Relaxed structures from a DFT study of a Si dangling bond (backed by three N) near the interface of SiO2 on Si3N4 (model 2)

They can include metastable forms and reference structures, such as a clean host or a free molecule. Learned potentials proposed many of the starting structures, and made any amorphous part.

A periodic cell (H33N162O144Si188, charge +1), relaxed in HSE06:
527
Lattice="11.3 11.3 0 -11.3 11.3 0 -0.2279 0.9257 25.4412" pbc="T T T"
O -1.443 2.137 0.102
O 3.106 3.391 0.13
O -0.809 9.267 0.117
Si -9.784 11.961 0.142
Si 1.519 11.961 0.145
O -1.44 13.437 0.102
O 3.109 14.69 0.133
O -0.814 20.567 0.116
H -4.997 5.014 0.377
H -4.992 16.321 0.374
H -8.87 9.169 0.678
H 2.435 9.177 0.682
N -4.071 5.165 0.758
O -0.629 6.543 0.828
N -4.068 16.471 0.758
O -0.623 17.845 0.833
N 2.085 5.816 0.863
H -3.689 8.984 0.915
H 7.612 8.988 0.922
Si -2.588 12.586 0.898
Si 8.709 12.586 0.898
N 2.091 17.113 0.869
O -8.388 12.231 0.968
O 2.915 12.23 0.971
H 2.614 6.629 1.155
N -4.328 8.274 1.227
N 6.975 8.277 1.235
N -10.969 11.456 1.244
N 0.333 11.457 1.246
H 2.626 17.922 1.159
Si 0.236 9.707 1.289
Si 0.233 21.006 1.287
N -3.957 13.642 1.353
N 7.341 13.64 1.355
N 1.839 9.103 1.497
Si -8.205 13.769 1.468
Si 3.098 13.767 1.471
N 1.834 20.397 1.494
N -1.72 4.222 1.558
N -1.717 15.525 1.557
Si -3.992 6.612 1.66
Si -3.988 17.915 1.664
Si -3.42 3.946 1.793
Si -3.417 15.248 1.79
H -5.638 11.732 1.903
H 5.662 11.73 1.909
N 1.574 2.992 2.215
Si 1.722 4.804 2.204
Si -1.117 5.734 2.169
N 1.579 14.289 2.221
Si 1.726 16.101 2.208
Si -1.112 17.034 2.171
Si -5.29 13.079 2.392
Si 6.011 13.076 2.397
N -5.443 6.652 2.531
N 5.865 6.652 2.541
Si -5.429 8.338 2.544
N -2.084 12.135 2.504
N 9.213 12.133 2.505
N -6.81 14.025 2.479
N 4.491 14.022 2.485
Si 5.874 8.337 2.551
N -2.572 6.499 2.75
N -0.494 9.767 2.826
Si -0.496 11.488 2.768
Si 10.802 11.487 2.765
N -2.567 17.801 2.753
N -0.495 21.066 2.825
N -6.985 8.902 2.929
N 4.319 8.906 2.932
N 0.361 5.536 3.039
Si -8.623 9.305 3.001
Si 2.68 9.312 3.005
N 0.365 16.833 3.043
H 5.344 6.003 3.094
H 5.346 17.307 3.098
H -1.175 9.131 3.206
H -1.182 20.432 3.198
H -8.596 11.664 3.258
H 2.744 11.671 3.265
N -3.814 4.249 3.49
N -3.812 15.553 3.487
N 2.754 4.875 3.573
N 2.757 16.172 3.58
N -8.489 10.843 3.826
N 2.822 10.848 3.834
Si 1.105 2.444 3.882
Si 1.112 13.737 3.887
Si -7.511 14.813 3.922
Si 3.794 14.809 3.93
Si -2.843 12.527 3.999
Si 8.457 12.526 4.002
N -4.509 13.034 3.967
N 6.791 13.03 3.972
N 0.268 0.94 4.108
N -4.837 8.918 4.11
N 6.464 8.914 4.12
N 0.271 12.237 4.113
Si -3.138 5.664 4.167
N 1.955 8.288 4.184
Si -3.134 16.964 4.168
N 1.956 19.573 4.178
H 0.996 8.596 4.327
H 0.993 19.87 4.314
Si 1.213 5.068 4.482
Si 1.217 16.364 4.486
Si -6.497 8.792 4.605
Si 4.801 8.796 4.61
N -8.637 13.696 4.586
N 2.669 13.693 4.596
Si -4.593 14.628 4.711
Si 6.711 14.625 4.72
N 0.347 3.626 4.904
N 0.352 14.922 4.907
N -2.122 2.436 5.057
N -2.119 13.739 5.052
N 5.052 15.048 5.065
N -6.251 15.054 5.058
N -1.736 5.451 5.199
N -4.278 6.41 5.238
N -7.051 7.204 5.191
N 4.243 7.211 5.193
N -2.458 11.264 5.186
N 8.841 11.26 5.189
N -1.729 16.753 5.2
Si -3.991 8.119 5.341
Si 7.311 8.116 5.35
N -4.274 17.703 5.253
Si 2.581 7.42 5.497
N -2.31 8.235 5.532
Si -7.964 11.133 5.454
Si 3.338 11.131 5.467
Si 2.589 18.709 5.49
N -2.306 19.533 5.533
Si -1.226 3.831 5.612
Si -1.222 15.128 5.605
N 1.751 5.914 5.799
Si -10.885 11.569 5.766
Si 0.414 11.566 5.772
N 1.75 17.21 5.805
N -7.057 9.777 5.862
N 4.248 9.775 5.874
N -0.108 9.902 5.925
N -0.102 21.2 5.917
Si -1.851 9.842 5.954
Si 9.456 9.841 5.951
Si -5.769 6.699 6.15
Si 5.521 6.703 6.15
N -7.031 12.403 6.204
N 4.271 12.396 6.226
Si -8.463 13.326 6.234
Si 2.841 13.324 6.245
N -9.334 11.802 6.34
N 1.965 11.801 6.348
Si -2.094 12.562 6.292
Si 9.206 12.559 6.295
N -3.948 15.094 6.258
N 7.347 15.088 6.272
Si -1.741 6.775 6.375
Si -1.727 18.079 6.372
N -5.06 8.221 6.715
N 6.245 8.215 6.724
Si 4.87 15.149 6.819
Si -6.442 15.155 6.81
N -0.536 1.148 6.922
N -0.536 12.454 6.924
N 2.054 8.028 7.059
Si 0.508 8.802 7.136
N 2.069 19.324 7.054
Si 0.531 20.107 7.119
N -0.294 7.208 7.153
Si -5.979 9.577 7.224
Si 5.323 9.569 7.235
N -8.115 14.77 7.151
N 3.193 14.769 7.16
N -0.284 18.517 7.166
Si -4.091 5.173 7.349
Si 1.255 6.458 7.317
Si -4.094 16.486 7.317
N -5.844 16.753 7.298
N 5.462 16.751 7.303
Si 1.27 17.759 7.324
N -1.136 3.798 7.42
N -1.131 15.1 7.417
N -2.512 10.039 7.525
N 8.807 10.033 7.529
N 6.138 11.049 7.517
N -5.168 11.06 7.5
N -3.099 12.745 7.646
N -2.713 17.473 7.648
N -2.718 6.167 7.652
Si -6.272 12.366 7.713
Si 5.034 12.357 7.734
N 8.205 12.734 7.655
Si 7.298 14.146 7.741
Si -4.009 14.153 7.726
N -5.677 13.948 7.819
N 5.628 13.94 7.836
Si -0.467 2.364 8.129
Si -3.608 11.169 8.131
Si 7.702 11.157 8.137
Si -0.463 13.664 8.132
H -2.208 9.362 8.211
H -2.19 20.653 8.212
Si -2.043 16.118 8.54
H -0.139 21.81 8.531
N 1.125 2.65 8.631
Si 2.361 3.8 8.599
Si -2.028 4.829 8.569
N 0.102 9.519 8.604
H -0.161 10.493 8.559
N 1.128 13.953 8.635
Si 2.373 15.094 8.609
N 0.173 20.851 8.592
N 1.814 5.479 8.659
N 4.631 9.342 8.748
N -6.681 9.367 8.736
N -3.607 15.451 8.736
N 1.836 16.786 8.673
N -3.595 4.139 8.75
H -7.14 8.476 8.943
H 4.15 8.456 8.948
N -7.03 12.105 9.283
N 4.284 12.084 9.309
H -3.591 11.014 9.558
H 7.726 10.978 9.563
N -0.928 1.892 9.829
N -0.928 13.213 9.833
N -1.209 5.237 10.018
Si -6.79 10.531 9.953
Si 4.496 10.501 9.966
N -1.24 16.524 10.013
Si 2.19 6.402 10.053
N 3.68 7.269 10.072
Si 0.01 8.827 10.149
N -8.085 14.733 10.128
N 3.221 14.713 10.139
Si 2.255 17.706 10.059
N 3.744 18.566 10.082
Si 0.134 20.18 10.134
Si 0.731 2.164 10.235
Si 0.734 13.464 10.241
H 4.548 6.819 10.322
H 4.627 18.13 10.306
N 1.344 7.832 10.398
N 1.417 19.146 10.413
Si -7.72 13.079 10.509
Si 3.577 13.055 10.53
N -1.547 8.111 10.601
H -4.237 8.418 10.594
N -1.42 19.448 10.624
N 1.952 12.447 10.808
N -9.338 12.457 10.796
N -8.199 10.078 10.947
N 3.075 10.067 10.936
Si -1.55 17.832 10.995
Si -1.661 6.504 11.063
Si 2.862 8.401 11.106
Si 2.946 19.704 11.126
N 0.226 10.174 11.155
N 5.761 10.638 11.178
N -5.537 10.714 11.153
N 7.866 12.775 11.247
N -3.444 12.862 11.244
N 0.259 21.501 11.165
N 0.71 3.502 11.272
H -4.063 13.659 11.321
N 0.719 14.825 11.257
Si -3.032 8.653 11.385
N -2.695 10.327 11.444
Si -1.789 13.27 11.373
Si 9.501 13.272 11.363
H 7.226 13.555 11.352
Si 2.291 3.976 11.509
Si -0.603 4.495 11.507
N 8.59 10.2 11.456
Si 2.307 15.276 11.515
Si -0.603 15.783 11.509
O -3.24 18.088 11.542
N 2.227 5.622 11.583
O -3.241 6.319 11.604
Si -9.552 10.981 11.566
Si 1.711 10.956 11.555
N 2.258 16.925 11.59
Si -4.009 11.343 11.743
Si -2.753 19.827 11.652
Si 7.288 11.263 11.76
Si -1.155 10.624 12.023
Si -1.141 21.915 12.02
N -6.871 12.916 12.091
N 4.435 12.877 12.112
N -1.79 3.483 12.173
N -1.785 14.797 12.185
N -0.584 6.023 12.344
N -0.592 17.334 12.328
O 4.628 5.454 12.411
N -0.854 12.276 12.422
N 10.41 12.256 12.423
O 4.647 16.655 12.411
Si 5.109 11.33 12.611
Si -6.193 11.371 12.589
N 3.169 7.887 12.704
N 3.272 19.167 12.71
Si 3.211 6.211 12.843
O -4.25 15.402 12.824
Si 3.281 17.483 12.841
O 2.699 14.672 12.948
O 7.046 15.225 12.93
O 2.717 3.412 12.951
N -3.132 8.248 13.102
Si -3.489 6.575 13.255
N 1.562 11.207 13.3
N -9.729 11.255 13.303
N -3.114 19.608 13.308
H -7.692 8.505 13.413
H 3.518 8.536 13.39
N 6.653 11.327 13.404
N -4.665 11.397 13.385
Si 5.744 16.047 13.424
Si -5.584 16.119 13.397
Si -3.513 17.953 13.378
Si -2.725 3.89 13.532
O -7.233 10.531 13.477
O 4.069 10.493 13.496
Si 3.941 13.825 13.495
Si -7.343 13.854 13.476
Si -2.756 15.224 13.5
N -0.996 10.142 13.664
N -0.963 21.434 13.667
Si -0.048 11.568 13.819
Si -0.041 22.893 13.816
O -4.924 6.176 13.933
O -4.955 17.543 13.972
N -2.428 5.489 14.11
Si -0.896 6.275 14.059
N -2.425 16.837 14.069
Si -0.864 17.598 14.058
O -6.296 14.896 14.188
O 4.96 14.868 14.231
Si -2.123 9.047 14.271
Si -8.382 11.313 14.321
Si 2.902 11.274 14.321
O 2.876 5.765 14.361
O 2.895 17.057 14.356
Si -2.045 20.403 14.424
O -7.806 12.811 14.609
O 3.465 12.774 14.615
O -1.216 7.748 14.721
O 8.765 14.108 14.729
O -2.647 14.156 14.703
O -1.144 19.059 14.768
O 0.315 5.695 14.949
O 0.332 16.965 14.912
Si -4.377 10.999 15.039
Si 6.945 11.012 15.08
O -3.132 9.93 15.237
O 0.039 0.903 15.275
O 0.068 12.205 15.268
O 8.246 10.001 15.356
Si 1.828 16.852 15.549
Si 1.808 5.565 15.561
O -5.693 10.315 15.71
O 5.639 10.302 15.739
O -8.411 10.575 15.744
O 2.899 10.541 15.751
O -4.169 12.395 15.877
O 7.129 12.427 15.876
O 1.875 4.071 16.179
Si -3.06 13.536 16.161
Si 8.272 13.538 16.174
O 1.879 15.365 16.174
Si 4.264 10.146 16.57
Si -7.049 10.156 16.56
O 2.177 6.672 16.68
O 2.164 17.969 16.666
Si -0.346 12.19 16.838
Si -0.351 0.884 16.854
O -7.279 8.609 16.922
O 4.046 8.599 16.942
O -1.882 12.687 16.89
O 9.411 12.662 16.939
O 7.814 14.838 17.049
O -3.504 14.831 17.054
Si 1.779 3.044 17.423
O -2.305 5.982 17.418
O -8.271 13.338 17.353
O 3.027 13.333 17.352
Si 1.78 14.341 17.421
O -2.313 17.276 17.417
O 0.47 2.106 17.48
O -0.646 8.097 17.54
O 0.021 10.726 17.472
O 0.465 13.414 17.48
O -0.662 19.393 17.545
O 0.023 22.012 17.472
Si 2.945 7.679 17.689
Si 2.94 18.974 17.677
O -6.966 11.082 17.873
O 4.339 11.083 17.875
Si -3.417 4.899 17.952
Si -3.425 16.19 17.96
O -4.908 5.566 18.069
O -4.912 16.865 18.076
Si 0.226 9.286 18.243
Si 0.222 20.576 18.25
Si -1.211 6.784 18.323
O 1.78 8.697 18.305
Si -1.219 18.075 18.33
O 1.77 19.981 18.305
Si 3.759 12.449 18.479
Si -7.541 12.45 18.479
O 3.926 18.075 18.643
O 3.924 6.777 18.663
O 1.769 3.879 18.794
O 0.073 5.885 18.766
O 1.772 15.183 18.789
O 0.067 17.179 18.767
O 4.955 13.368 19.05
O -6.345 13.367 19.051
Si -6.063 17.249 19.188
Si 5.24 17.248 19.177
O -2.833 4.56 19.416
O -2.828 15.854 19.417
Si 0.816 4.791 19.718
O -1.914 7.32 19.686
O -0.454 9.488 19.722
O -8.579 12.112 19.691
O 2.721 12.113 19.691
Si 0.817 16.087 19.718
O -1.92 18.61 19.694
O -0.458 20.778 19.728
O -6.623 15.867 19.823
O 4.677 15.869 19.815
O -2.541 13.416 20.114
O 8.758 13.421 20.115
O -0.394 3.875 20.331
Si -6.358 14.368 20.323
Si 4.941 14.372 20.319
O -0.391 15.168 20.33
Si -1.996 3.647 20.443
O -5.31 6.741 20.384
Si -1.993 14.939 20.445
O -5.306 18.038 20.392
Si -1.434 8.538 20.635
Si -1.439 19.829 20.643
O 1.865 5.445 20.766
O -4.879 11.767 20.796
O 6.424 11.769 20.795
O 1.863 16.743 20.766
Si -3.835 12.993 21.004
Si 7.466 12.998 21.003
O -4.884 14.256 20.998
O 6.413 14.258 20.998
O -2.774 9.2 21.264
Si -8.363 12.447 21.267
Si 2.937 12.45 21.265
O -7.571 13.887 21.316
O 3.727 13.892 21.312
O -2.779 20.493 21.268
O -0.52 7.978 21.846
O -2.423 4.019 21.946
O -7.33 11.35 21.885
O 3.971 11.355 21.882
O -2.419 15.315 21.947
O -0.524 19.271 21.854
Si -5.402 6.512 21.996
Si -5.402 17.81 22.004
Si 2.649 6.041 22.077
Si -5.742 11.332 22.138
Si 5.559 11.334 22.135
O -9.782 12.405 22.051
O 1.519 12.408 22.052
Si 2.649 17.34 22.076
O 4.273 6.255 22.213
O 2.098 7.554 22.176
O 4.273 17.559 22.208
O 2.095 18.853 22.173
O -5.199 9.868 22.415
O 6.097 9.868 22.411
O -3.146 12.627 22.431
O 8.153 12.631 22.431
Si -3.782 9.116 22.55
Si 7.512 9.115 22.554
O 1.114 9.929 22.574
O -4.676 16.51 22.6
O 6.62 16.511 22.598
O 1.108 21.227 22.572
O -4.432 7.63 22.71
Si 0.81 8.359 22.678
O -4.437 18.93 22.721
Si 0.809 19.657 22.681
Si -10.516 11.402 23.119
Si 0.788 11.404 23.12
Si -3.396 4.439 23.171
O 2.132 5.056 23.25
Si -3.392 15.737 23.172
O 2.136 16.357 23.251
O -0.822 11.545 23.373
O 10.475 11.544 23.373
O -5.431 12.251 23.459
O 5.869 12.251 23.458
O -2.917 9.82 23.759
O 8.378 9.822 23.76
Si -3.968 12.88 23.806
Si 7.33 12.883 23.805
O -4.06 14.476 23.951
O 7.236 14.478 23.951
O -2.416 5.188 24.216
O 0.572 7.98 24.214
O -2.412 16.487 24.215
O 0.579 19.28 24.219
Si -1.947 10.962 24.443
Si 9.349 10.964 24.442
O 1.04 2.838 24.564
Si 1.558 4.385 24.592
O -9.802 11.621 24.568
O 1.5 11.622 24.57
O 1.043 14.139 24.567
Si 1.563 15.685 24.595
N 0.145 5.262 25.083
N -3.054 12.205 25.119
N 8.242 12.206 25.119
N 0.15 16.563 25.086
Si -1.444 4.666 25.427
Si 0.419 6.944 25.411
Si -1.44 15.966 25.427
Si 0.426 18.244 25.416
